Relaxed crystal structures

NbO2 (P21/c), relaxed in r2SCAN:
{"group": "P2_1/n", "cell": {"a": 5.643, "b": 5.1, "c": 4.897, "beta": 87.96}, "sites": [["Nb", "4e", 0.1444, 0.2086, 0.9882], ["O", "4e", 0.1457, 0.8937, 0.2363], ["O", "4e", 0.8718, 0.4153, 0.2218]]}

TaNbO4 (P21), relaxed in r2SCAN:
{"group": "P2_1", "cell": {"a": 5.65, "b": 5.091, "c": 4.889, "beta": 87.57}, "sites": [["Nb", "2a", 0.8938, 0.2086, 0.7395], ["Ta", "2a", 0.609, 0.7874, 0.7591], ["O", "2a", 0.8914, 0.8856, 0.9853], ["O", "2a", 0.6016, 0.0993, 0.5102], ["O", "2a", 0.6213, 0.4163, 0.9721], ["O", "2a", 0.8756, 0.585, 0.5281]]}

AlNbReO6 (Cmmm), relaxed in r2SCAN:
{"group": "Cmmm", "cell": {"a": 6.574, "b": 6.603, "c": 8.714}, "sites": [["Al", "2a", 0, 0, 0], ["Al", "2c", 0.5, 0, 0.5], ["Re", "4k", 0, 0, 0.3531], ["Nb", "4l", 0, 0.5, 0.1726], ["O", "4g", 0.2996, 0, 0], ["O", "8o", 0.304, 0, 0.3398], ["O", "4j", 0, 0.2261, 0.5], ["O", "8n", 0, 0.1909, 0.1673]]}

AlNbReO6 (Cmmm), no spin, relaxed in r2SCAN:
{"group": "Cmmm", "cell": {"a": 6.574, "b": 6.626, "c": 8.643}, "sites": [["Al", "2a", 0, 0, 0], ["Al", "2c", 0.5, 0, 0.5], ["Re", "4k", 0, 0, 0.3581], ["Nb", "4l", 0, 0.5, 0.1731], ["O", "4g", 0.2988, 0, 0], ["O", "8o", 0.3028, 0, 0.3409], ["O", "4j", 0, 0.2277, 0.5], ["O", "8n", 0, 0.1904, 0.1701]]}

NbO2 (P21/c), relaxed in r2SCAN:
{"group": "P2_1/c", "cell": {"a": 5.025, "b": 4.988, "c": 5.328, "beta": 102.84}, "sites": [["Nb", "4e", 0.2844, 0.0543, 0.2067], ["O", "4e", 0.0603, 0.3184, 0.36], ["O", "4e", 0.4323, 0.7477, 0.4799]]}

NbO2 (Pna21), relaxed in r2SCAN:
{"group": "Pna2_1", "cell": {"a": 10.21, "b": 5.676, "c": 4.861}, "sites": [["Nb", "4a", 0.0195, 0.7474, 0.018], ["Nb", "4a", 0.2297, 0.0298, 0.9822], ["O", "4a", 0.0765, 0.035, 0.2449], ["O", "4a", 0.1757, 0.7308, 0.7677], ["O", "4a", 0.3291, 0.7548, 0.2217], ["O", "4a", 0.42, 0.0193, 0.7851]]}
